Relaxed structures from a DFT study of W(CO)6 adsorbed on Ru(0001), with a full layer of H in fcc hollows

They can include metastable forms and reference structures, such as a clean host or a free molecule. Learned potentials proposed many of the starting structures, and made any amorphous part.

A slab (C6H16O6Ru64W), relaxed in r2SCAN+rVV10 with the first 32 atoms held:
93
Lattice="10.788 0 0 -5.394 9.3427 0 0 0 28" pbc="T T F"
Ru 0 1.557 5
Ru 2.697 1.557 5
Ru 5.394 1.557 5
Ru 8.091 1.557 5
Ru -1.349 3.893 5
Ru 1.349 3.893 5
Ru 4.045 3.893 5
Ru 6.743 3.893 5
Ru -2.697 6.229 5
Ru 0 6.229 5
Ru 2.697 6.229 5
Ru 5.394 6.229 5
Ru -4.045 8.564 5
Ru -1.349 8.564 5
Ru 1.349 8.564 5
Ru 4.045 8.564 5
Ru 1.349 0.779 7.126
Ru 4.045 0.779 7.126
Ru 6.743 0.779 7.126
Ru 9.44 0.779 7.126
Ru 0 3.114 7.126
Ru 2.697 3.114 7.126
Ru 5.394 3.114 7.126
Ru 8.091 3.114 7.126
Ru -1.349 5.45 7.126
Ru 1.349 5.45 7.126
Ru 4.045 5.45 7.126
Ru 6.743 5.45 7.126
Ru -2.697 7.786 7.126
Ru 0 7.786 7.126
Ru 2.697 7.786 7.126
Ru 5.394 7.786 7.126
Ru 0.005 1.555 9.233
Ru 2.702 1.555 9.23
Ru 5.398 1.555 9.23
Ru 8.096 1.554 9.233
Ru -1.344 3.89 9.23
Ru 1.353 3.89 9.234
Ru 4.051 3.89 9.23
Ru 6.748 3.89 9.234
Ru -2.692 6.226 9.231
Ru 0.005 6.226 9.23
Ru 2.702 6.226 9.233
Ru 5.399 6.226 9.232
Ru -4.04 8.562 9.233
Ru -1.344 8.562 9.235
Ru 1.353 8.562 9.232
Ru 4.05 8.562 9.234
Ru 1.356 0.773 11.332
Ru 4.052 0.776 11.338
Ru 6.751 0.774 11.333
Ru 9.447 0.775 11.339
Ru 0.005 3.11 11.338
Ru 2.706 3.11 11.338
Ru 5.4 3.11 11.338
Ru 8.1 3.11 11.338
Ru -1.341 5.446 11.336
Ru 1.356 5.448 11.338
Ru 4.053 5.446 11.332
Ru 6.75 5.447 11.338
Ru -2.691 7.781 11.338
Ru 0.009 7.78 11.338
Ru 2.704 7.782 11.339
Ru 5.402 7.781 11.339
H -1.338 2.329 12.378
H 1.359 2.346 12.36
H 4.054 2.331 12.383
H 6.752 2.344 12.365
H -2.687 4.666 12.373
H 0.01 4.666 12.373
H 2.694 4.657 12.364
H 5.414 4.658 12.368
H -4.037 7.002 12.378
H -1.338 7.001 12.373
H 1.36 7.002 12.378
H 4.056 7.01 12.37
H -2.676 9.333 12.37
H -0.001 9.331 12.365
H 2.71 9.335 12.373
H 5.398 9.333 12.371
O 1.564 1.164 14.842
O 3.977 5.173 14.848
O 6.229 1.078 14.861
C 2.424 1.646 15.42
C 5.383 1.59 15.435
C 3.955 4.185 15.423
W 3.913 2.478 16.557
C 2.479 3.349 17.73
C 3.868 0.819 17.757
C 5.361 3.287 17.758
O 6.163 3.738 18.436
O 1.683 3.837 18.388
O -1.553 9.241 18.434

A slab (C6H16O6Ru64W), relaxed in r2SCAN+rVV10 with the first 32 atoms held:
93
Lattice="10.788 0 0 -5.394 9.3427 0 0 0 28" pbc="T T F"
Ru 0 1.557 5
Ru 2.697 1.557 5
Ru 5.394 1.557 5
Ru 8.091 1.557 5
Ru -1.349 3.893 5
Ru 1.349 3.893 5
Ru 4.045 3.893 5
Ru 6.743 3.893 5
Ru -2.697 6.229 5
Ru 0 6.229 5
Ru 2.697 6.229 5
Ru 5.394 6.229 5
Ru -4.045 8.564 5
Ru -1.349 8.564 5
Ru 1.349 8.564 5
Ru 4.045 8.564 5
Ru 1.349 0.779 7.126
Ru 4.045 0.779 7.126
Ru 6.743 0.779 7.126
Ru 9.44 0.779 7.126
Ru 0 3.114 7.126
Ru 2.697 3.114 7.126
Ru 5.394 3.114 7.126
Ru 8.091 3.114 7.126
Ru -1.349 5.45 7.126
Ru 1.349 5.45 7.126
Ru 4.045 5.45 7.126
Ru 6.743 5.45 7.126
Ru -2.697 7.786 7.126
Ru 0 7.786 7.126
Ru 2.697 7.786 7.126
Ru 5.394 7.786 7.126
Ru 0.006 1.554 9.231
Ru 2.702 1.554 9.235
Ru 5.398 1.554 9.231
Ru 8.096 1.555 9.232
Ru -1.343 3.891 9.231
Ru 1.354 3.89 9.232
Ru 4.05 3.89 9.232
Ru 6.747 3.891 9.231
Ru -2.692 6.226 9.232
Ru 0.005 6.226 9.235
Ru 2.702 6.226 9.232
Ru 5.399 6.226 9.235
Ru -4.041 8.562 9.232
Ru -1.343 8.562 9.232
Ru 1.353 8.561 9.231
Ru 4.051 8.561 9.231
Ru 1.355 0.775 11.339
Ru 4.054 0.774 11.339
Ru 6.748 0.773 11.337
Ru 9.449 0.774 11.337
Ru 0.009 3.111 11.332
Ru 2.704 3.111 11.339
Ru 5.4 3.111 11.332
Ru 8.099 3.112 11.337
Ru -1.341 5.444 11.339
Ru 1.357 5.445 11.339
Ru 4.052 5.445 11.339
Ru 6.751 5.445 11.338
Ru -2.69 7.782 11.337
Ru 0.009 7.783 11.339
Ru 2.704 7.78 11.332
Ru 5.401 7.783 11.339
H 8.101 0.01 12.359
H 1.365 2.327 12.371
H 4.049 2.327 12.371
H 6.764 2.323 12.359
H 9.436 2.322 12.359
H -2.687 4.659 12.38
H 0.011 4.673 12.371
H 2.707 4.666 12.378
H 5.404 4.673 12.371
H -4.036 7.001 12.373
H -1.338 7.001 12.373
H 1.353 6.997 12.371
H 4.062 6.998 12.371
H -5.391 9.341 12.38
H -2.687 9.338 12.373
H 0.016 9.341 12.38
O -0.331 2.91 14.881
O 5.78 2.9 14.887
O 2.728 8.198 14.885
C -1.186 2.416 15.456
C 6.637 2.408 15.462
C 2.73 9.187 15.459
W 8.124 1.556 16.587
C 6.688 0.716 17.781
C 9.575 0.726 17.77
C 8.121 3.221 17.779
O 10.383 0.265 18.432
O 8.118 4.146 18.449
O 5.89 0.248 18.451

A slab (C6H16O6Ru64W), relaxed in r2SCAN+rVV10 with the first 32 atoms held:
93
Lattice="10.788 0 0 -5.394 9.3427 0 0 0 28" pbc="T T F"
Ru 0 1.557 5
Ru 2.697 1.557 5
Ru 5.394 1.557 5
Ru 8.091 1.557 5
Ru -1.349 3.893 5
Ru 1.349 3.893 5
Ru 4.045 3.893 5
Ru 6.743 3.893 5
Ru -2.697 6.229 5
Ru 0 6.229 5
Ru 2.697 6.229 5
Ru 5.394 6.229 5
Ru -4.045 8.564 5
Ru -1.349 8.564 5
Ru 1.349 8.564 5
Ru 4.045 8.564 5
Ru 1.349 0.779 7.126
Ru 4.045 0.779 7.126
Ru 6.743 0.779 7.126
Ru 9.44 0.779 7.126
Ru 0 3.114 7.126
Ru 2.697 3.114 7.126
Ru 5.394 3.114 7.126
Ru 8.091 3.114 7.126
Ru -1.349 5.45 7.126
Ru 1.349 5.45 7.126
Ru 4.045 5.45 7.126
Ru 6.743 5.45 7.126
Ru -2.697 7.786 7.126
Ru 0 7.786 7.126
Ru 2.697 7.786 7.126
Ru 5.394 7.786 7.126
Ru 0.006 1.554 9.232
Ru 2.702 1.554 9.232
Ru 5.399 1.554 9.231
Ru 8.096 1.554 9.232
Ru -1.343 3.89 9.233
Ru 1.354 3.89 9.232
Ru 4.051 3.89 9.232
Ru 6.748 3.89 9.231
Ru -2.692 6.226 9.233
Ru 0.005 6.226 9.232
Ru 2.702 6.226 9.233
Ru 5.399 6.226 9.232
Ru -4.04 8.561 9.233
Ru -1.343 8.561 9.232
Ru 1.354 8.561 9.232
Ru 4.051 8.562 9.233
Ru 1.355 0.774 11.336
Ru 4.054 0.773 11.336
Ru 6.75 0.775 11.337
Ru 9.447 0.774 11.339
Ru 0.008 3.11 11.338
Ru 2.704 3.111 11.336
Ru 5.401 3.11 11.337
Ru 8.1 3.11 11.335
Ru -1.341 5.445 11.338
Ru 1.356 5.446 11.338
Ru 4.054 5.445 11.339
Ru 6.751 5.446 11.336
Ru -2.689 7.782 11.338
Ru 0.007 7.781 11.336
Ru 2.706 7.781 11.335
Ru 5.401 7.781 11.338
H 8.1 0.001 12.37
H -1.337 2.329 12.375
H 1.358 2.331 12.371
H 4.06 2.333 12.366
H 6.748 2.324 12.367
H -2.684 4.669 12.368
H 0.01 4.665 12.374
H 2.706 4.667 12.375
H 5.404 4.662 12.373
H -4.034 7.002 12.374
H -1.338 7.001 12.375
H 1.356 6.996 12.366
H 4.056 7 12.375
H -5.386 9.337 12.375
H -2.686 9.335 12.37
H 0.011 9.339 12.372
O 2.903 1.531 14.893
O 7.031 3.696 14.898
O 1.446 8.381 14.893
C 3.885 1.492 15.477
C 6.504 2.864 15.48
C 0.988 9.252 15.476
W 5.59 1.421 16.612
C 4.693 0.013 17.799
C 7.256 1.349 17.801
C 4.819 2.895 17.806
O 8.183 1.309 18.468
O 4.39 3.714 18.477
O -1.201 8.574 18.465

A slab (C6H16O6Ru64W), relaxed in r2SCAN+rVV10 with the first 32 atoms held:
93
Lattice="10.788 0 0 -5.394 9.3427 0 0 0 28" pbc="T T F"
Ru 0 1.557 5
Ru 2.697 1.557 5
Ru 5.394 1.557 5
Ru 8.091 1.557 5
Ru -1.349 3.893 5
Ru 1.349 3.893 5
Ru 4.045 3.893 5
Ru 6.743 3.893 5
Ru -2.697 6.229 5
Ru 0 6.229 5
Ru 2.697 6.229 5
Ru 5.394 6.229 5
Ru -4.045 8.564 5
Ru -1.349 8.564 5
Ru 1.349 8.564 5
Ru 4.045 8.564 5
Ru 1.349 0.779 7.126
Ru 4.045 0.779 7.126
Ru 6.743 0.779 7.126
Ru 9.44 0.779 7.126
Ru 0 3.114 7.126
Ru 2.697 3.114 7.126
Ru 5.394 3.114 7.126
Ru 8.091 3.114 7.126
Ru -1.349 5.45 7.126
Ru 1.349 5.45 7.126
Ru 4.045 5.45 7.126
Ru 6.743 5.45 7.126
Ru -2.697 7.786 7.126
Ru 0 7.786 7.126
Ru 2.697 7.786 7.126
Ru 5.394 7.786 7.126
Ru 2.683 1.548 9.233
Ru 0.02 1.554 9.249
Ru 5.396 1.553 9.227
Ru 8.098 1.554 9.224
Ru -1.339 3.892 9.241
Ru 1.352 3.881 9.243
Ru 4.045 3.892 9.228
Ru 6.749 3.892 9.217
Ru -2.69 6.228 9.24
Ru 0.005 6.225 9.236
Ru 2.697 6.225 9.242
Ru 5.396 6.227 9.221
Ru -4.044 8.58 9.227
Ru -1.35 8.563 9.229
Ru 1.351 8.559 9.222
Ru 4.061 8.566 9.22
Ru 4.066 0.778 11.32
Ru 6.748 0.777 11.326
Ru 9.412 0.759 11.321
Ru 2.728 3.123 11.32
Ru 5.401 3.117 11.323
Ru 8.073 3.109 11.319
Ru 4.061 5.445 11.337
Ru 6.732 5.438 11.322
Ru -2.686 7.776 11.316
Ru 0.003 7.803 11.321
Ru 2.707 7.793 11.322
Ru 5.383 7.766 11.322
Ru -0.003 3.128 11.358
Ru -1.348 5.45 11.368
Ru 1.352 5.452 11.366
Ru 1.354 0.756 11.829
H 9.403 2.298 12.305
H 2.743 4.694 12.343
H 8.049 4.651 12.34
H -1.35 7.047 12.342
H 1.376 7.043 12.309
H 4.068 2.326 12.366
H 6.749 2.334 12.368
H 1.371 2.459 12.37
H 0.005 4.684 12.419
H 5.4 4.667 12.38
H 4.04 6.989 12.37
H 6.747 6.996 12.352
H -2.534 9.256 12.395
H 0.019 9.341 12.37
H 2.685 9.341 12.376
H 5.233 9.254 12.393
C 1.362 0.692 13.674
W -0.05 4.788 14.449
C -1.865 5.726 14.585
C -0.989 2.981 14.657
C 1.788 3.919 14.668
C 0.843 6.617 14.659
O 1.371 0.639 14.82
O -2.849 6.261 14.825
O 9.272 2.004 14.94
O 2.809 3.464 14.912
O 1.328 7.617 14.935
C -0.082 4.792 16.423
O -0.1 4.789 17.571

A slab (C6H16O6Ru64W), relaxed in rev-vdW-DF2 with the first 32 atoms held:
93
Lattice="10.8452 0 0 -5.4226 9.3922 0 0 0 28.1484" pbc="T T F"
Ru 0 1.565 5.027
Ru 2.711 1.565 5.027
Ru 5.423 1.565 5.027
Ru 8.134 1.565 5.027
Ru -1.356 3.914 5.027
Ru 1.356 3.914 5.027
Ru 4.066 3.914 5.027
Ru 6.779 3.914 5.027
Ru -2.711 6.262 5.027
Ru 0 6.262 5.027
Ru 2.711 6.262 5.027
Ru 5.423 6.262 5.027
Ru -4.066 8.609 5.027
Ru -1.356 8.609 5.027
Ru 1.356 8.609 5.027
Ru 4.066 8.609 5.027
Ru 1.356 0.783 7.164
Ru 4.066 0.783 7.164
Ru 6.779 0.783 7.164
Ru 9.49 0.783 7.164
Ru 0 3.131 7.164
Ru 2.711 3.131 7.164
Ru 5.423 3.131 7.164
Ru 8.134 3.131 7.164
Ru -1.356 5.479 7.164
Ru 1.356 5.479 7.164
Ru 4.066 5.479 7.164
Ru 6.779 5.479 7.164
Ru -2.711 7.827 7.164
Ru 0 7.827 7.164
Ru 2.711 7.827 7.164
Ru 5.423 7.827 7.164
Ru 0.005 1.563 9.28
Ru 2.717 1.562 9.28
Ru 5.428 1.563 9.282
Ru 8.139 1.563 9.28
Ru -1.351 3.911 9.282
Ru 1.361 3.911 9.28
Ru 4.072 3.911 9.28
Ru 6.783 3.911 9.28
Ru -2.706 6.259 9.28
Ru 0.005 6.259 9.28
Ru 2.716 6.259 9.281
Ru 5.428 6.259 9.282
Ru -4.062 8.607 9.28
Ru -1.351 8.607 9.28
Ru 1.361 8.607 9.28
Ru 4.072 8.607 9.28
Ru 1.363 0.779 11.397
Ru 4.074 0.779 11.392
Ru 6.785 0.778 11.396
Ru 9.496 0.78 11.396
Ru 0.007 3.127 11.392
Ru 2.719 3.127 11.396
Ru 5.429 3.127 11.396
Ru 8.141 3.127 11.396
Ru -1.349 5.475 11.396
Ru 1.362 5.475 11.396
Ru 4.074 5.475 11.396
Ru 6.785 5.475 11.396
Ru -2.705 7.822 11.396
Ru 0.007 7.824 11.396
Ru 2.719 7.823 11.396
Ru 5.429 7.822 11.392
H 0.01 0.007 12.437
H -1.351 2.34 12.44
H 1.375 2.336 12.437
H 4.076 2.349 12.44
H 6.785 2.342 12.442
H -2.701 4.689 12.442
H 0.009 4.697 12.437
H 2.718 4.688 12.442
H 5.432 4.693 12.442
H -4.053 7.037 12.44
H -1.348 7.042 12.442
H 1.365 7.039 12.441
H 4.071 7.036 12.437
H -2.713 9.382 12.437
H 0.015 9.384 12.437
H 2.724 9.387 12.443
O 4.05 0.565 15.033
O 0.225 3.209 15.036
O 5.268 7.964 15.035
C 3.073 0.641 15.638
C 0.646 2.324 15.639
C -5.021 8.772 15.639
W 1.374 0.78 16.787
C -0.294 0.927 17.977
C 2.335 2.15 17.979
C -3.34 8.654 17.976
O 9.618 1.011 18.646
O -2.944 7.805 18.644
O 2.873 2.914 18.65

A slab (C6H16O6Ru64W), relaxed in vdW-DF2 with the first 32 atoms held:
93
Lattice="11.1785 0 0 -5.5893 9.6809 0 0 0 29.0136" pbc="T T F"
Ru 0 1.613 5.181
Ru 2.795 1.613 5.181
Ru 5.589 1.613 5.181
Ru 8.384 1.613 5.181
Ru -1.398 4.034 5.181
Ru 1.398 4.034 5.181
Ru 4.191 4.034 5.181
Ru 6.987 4.034 5.181
Ru -2.795 6.455 5.181
Ru 0 6.455 5.181
Ru 2.795 6.455 5.181
Ru 5.589 6.455 5.181
Ru -4.191 8.874 5.181
Ru -1.398 8.874 5.181
Ru 1.398 8.874 5.181
Ru 4.191 8.874 5.181
Ru 1.398 0.807 7.384
Ru 4.191 0.807 7.384
Ru 6.987 0.807 7.384
Ru 9.782 0.807 7.384
Ru 0 3.227 7.384
Ru 2.795 3.227 7.384
Ru 5.589 3.227 7.384
Ru 8.384 3.227 7.384
Ru -1.398 5.647 7.384
Ru 1.398 5.647 7.384
Ru 4.191 5.647 7.384
Ru 6.987 5.647 7.384
Ru -2.795 8.068 7.384
Ru 0 8.068 7.384
Ru 2.795 8.068 7.384
Ru 5.589 8.068 7.384
Ru 0.005 1.611 9.565
Ru 2.8 1.61 9.565
Ru 5.595 1.61 9.568
Ru 8.389 1.61 9.565
Ru -1.392 4.031 9.568
Ru 1.403 4.031 9.566
Ru 4.198 4.031 9.565
Ru 6.992 4.03 9.565
Ru -2.789 6.45 9.565
Ru 0.005 6.451 9.566
Ru 2.8 6.451 9.566
Ru 5.595 6.45 9.567
Ru -4.187 8.871 9.565
Ru -1.392 8.871 9.566
Ru 1.403 8.871 9.566
Ru 4.197 8.871 9.566
Ru 1.404 0.803 11.747
Ru 4.199 0.803 11.742
Ru 6.993 0.802 11.748
Ru 9.787 0.804 11.748
Ru 0.006 3.224 11.742
Ru 2.802 3.223 11.748
Ru 5.596 3.224 11.748
Ru 8.39 3.223 11.748
Ru -1.391 5.644 11.748
Ru 1.403 5.643 11.747
Ru 4.198 5.643 11.747
Ru 6.993 5.643 11.747
Ru -2.789 8.063 11.748
Ru 0.006 8.064 11.747
Ru 2.801 8.064 11.747
Ru 5.595 8.063 11.742
H 0.008 0.011 12.766
H 1.415 2.408 12.766
H 4.198 2.424 12.767
H 6.99 2.416 12.77
H 9.782 2.412 12.767
H -2.787 4.835 12.771
H 0.006 4.844 12.766
H 2.798 4.833 12.771
H 5.596 4.84 12.77
H -4.179 7.255 12.768
H -1.393 7.261 12.771
H 1.404 7.257 12.769
H 4.192 7.253 12.764
H -2.802 9.67 12.765
H 0.012 9.674 12.765
H 2.805 9.677 12.772
O 4.095 0.669 15.4
O 0.127 3.183 15.407
O 5.525 8.165 15.403
C 3.119 0.707 16.013
C 0.58 2.316 16.018
C -5.133 8.991 16.016
W 1.386 0.777 17.192
C -0.318 0.85 18.413
C 2.306 2.218 18.405
C -3.409 8.944 18.405
O 9.928 0.891 19.087
O 2.811 3.009 19.074
O -2.973 8.114 19.075
